Relaxed structures: Fm-3m NaCl(100) on P63/mmc MoSe2(0001)

3 cells of NaCl(100) on 5 of MoSe2(0001), with [001] along [1-100]; the film is strained by +3.3% and −0.6% in the plane and −0.3% along its normal. The learned potential PET-MAD placed the film on the substrate, for up to three pairs of terminations. DFT then relaxed up to 6 Å on each side of the interface, with the rest of the substrate held and the rest of the film rigid, and the same atoms of each slab alone.

The interface (21 Cl, 20 Mo, 21 Na and 40 Se atoms), relaxed in r2SCAN+rVV10:
102
Lattice="0 5.733 0 -8.2749 -2.8665 0 0 0 56" pbc="T T F"
Se -6.615 -1.911 6.5
Se -8.27 0.955 6.5
Se -4.96 0.955 6.5
Se -1.65 0.955 6.5
Se -3.305 3.822 6.5
Mo -8.272 -0.956 8.155
Mo -4.962 -0.956 8.155
Mo -6.617 1.91 8.155
Mo -3.307 1.91 8.155
Mo -1.652 4.777 8.155
Se -6.617 -1.912 9.804
Se -8.273 0.954 9.804
Se -4.963 0.954 9.804
Se -1.653 0.954 9.804
Se -3.308 3.821 9.804
Se -4.965 -0.956 13.089
Se -6.62 1.911 13.089
Se -3.31 1.911 13.089
Se 0 1.911 13.089
Se -1.655 4.777 13.089
Mo -6.62 -1.911 14.748
Mo -4.965 0.956 14.748
Mo -1.655 0.956 14.748
Mo -3.31 3.822 14.748
Mo 0 3.822 14.748
Se -4.965 -0.956 16.407
Se -6.62 1.911 16.407
Se -3.31 1.911 16.407
Se 0 1.911 16.407
Se -1.655 4.777 16.407
Se -6.62 -1.911 19.652
Se -4.965 0.956 19.652
Se -1.655 0.956 19.652
Se -3.31 3.822 19.652
Se 0 3.822 19.652
Mo -4.965 -0.956 21.311
Mo -6.62 1.911 21.311
Mo -3.31 1.911 21.311
Mo 0 1.911 21.311
Mo -1.655 4.777 21.311
Se -6.62 -1.911 22.97
Se -4.965 0.956 22.97
Se -1.655 0.956 22.97
Se -3.31 3.822 22.97
Se 0 3.822 22.97
Se -8.274 -0.954 26.218
Se -4.968 -0.959 26.22
Se -6.619 1.908 26.221
Se -3.314 1.912 26.218
Se -1.657 4.78 26.217
Mo -6.623 -1.916 27.878
Mo -4.965 0.951 27.878
Mo -1.657 0.962 27.871
Mo -3.312 3.824 27.874
Mo -0.002 3.824 27.874
Se -4.969 -0.965 29.532
Se -6.619 1.902 29.532
Se -3.312 1.913 29.53
Se -0.002 1.914 29.53
Se -1.657 4.788 29.526
Cl -7.18 -2.368 32.836
Cl -4.422 0.499 32.836
Cl -1.663 3.328 32.833
Na -7.179 0.494 32.889
Na -1.663 0.473 32.896
Na -4.423 3.36 32.889
Na -7.18 -2.377 35.621
Cl -7.181 0.489 35.635
Na -4.423 0.489 35.621
Cl -1.664 0.479 35.637
Na -1.664 3.346 35.62
Cl -4.421 3.356 35.635
Cl -7.18 -2.381 38.405
Na -7.18 0.486 38.405
Cl -4.422 0.486 38.405
Na -1.664 0.486 38.405
Na -4.422 3.352 38.405
Cl -1.664 3.352 38.405
Na -7.18 -2.381 41.173
Cl -7.18 0.486 41.173
Na -4.422 0.486 41.173
Cl -1.664 0.486 41.173
Cl -4.422 3.352 41.173
Na -1.664 3.352 41.173
Cl -7.18 -2.381 43.941
Na -7.18 0.486 43.941
Cl -4.422 0.486 43.941
Na -1.664 0.486 43.941
Na -4.422 3.352 43.941
Cl -1.664 3.352 43.941
Na -7.168 -2.373 46.728
Cl -7.176 0.485 46.698
Na -4.41 0.493 46.728
Cl -1.66 0.485 46.698
Cl -4.418 3.351 46.698
Na -1.652 3.36 46.728
Na -7.176 0.488 49.425
Na -1.659 0.488 49.425
Na -4.417 3.355 49.425
Cl -7.176 -2.381 49.529
Cl -4.418 0.485 49.529
Cl -1.66 3.352 49.529

The strained slab of Fm-3m NaCl(100) alone (21 Cl and 21 Na atoms), relaxed in r2SCAN+rVV10:
42
Lattice="0 5.733 0 -8.2749 -2.8665 0 0 0 30.24" pbc="T T F"
Cl -7.181 -2.385 6.77
Cl -4.42 0.48 6.764
Cl -1.666 3.348 6.764
Na -7.177 0.475 6.865
Na -1.665 0.484 6.876
Na -4.42 3.345 6.869
Na -7.181 -2.386 9.559
Cl -7.183 0.481 9.59
Na -4.426 0.476 9.554
Cl -1.663 0.482 9.595
Cl -4.421 3.346 9.593
Na -1.662 3.355 9.556
Cl -7.184 -2.383 12.352
Na -7.184 0.484 12.352
Cl -4.425 0.484 12.352
Na -1.667 0.484 12.352
Na -4.425 3.35 12.352
Cl -1.667 3.35 12.352
Na -7.184 -2.383 15.12
Cl -7.184 0.484 15.12
Na -4.425 0.484 15.12
Cl -1.667 0.484 15.12
Cl -4.425 3.35 15.12
Na -1.667 3.35 15.12
Cl -7.184 -2.383 17.888
Na -7.184 0.484 17.888
Cl -4.425 0.484 17.888
Na -1.667 0.484 17.888
Na -4.425 3.35 17.888
Cl -1.667 3.35 17.888
Cl -7.18 0.483 20.645
Cl -1.663 0.483 20.645
Cl -4.421 3.349 20.645
Na -7.171 -2.375 20.676
Na -4.413 0.491 20.676
Na -1.655 3.358 20.676
Na -7.179 0.486 23.372
Na -1.662 0.486 23.372
Na -4.421 3.353 23.372
Cl -7.179 -2.383 23.476
Cl -4.421 0.483 23.476
Cl -1.663 3.35 23.476
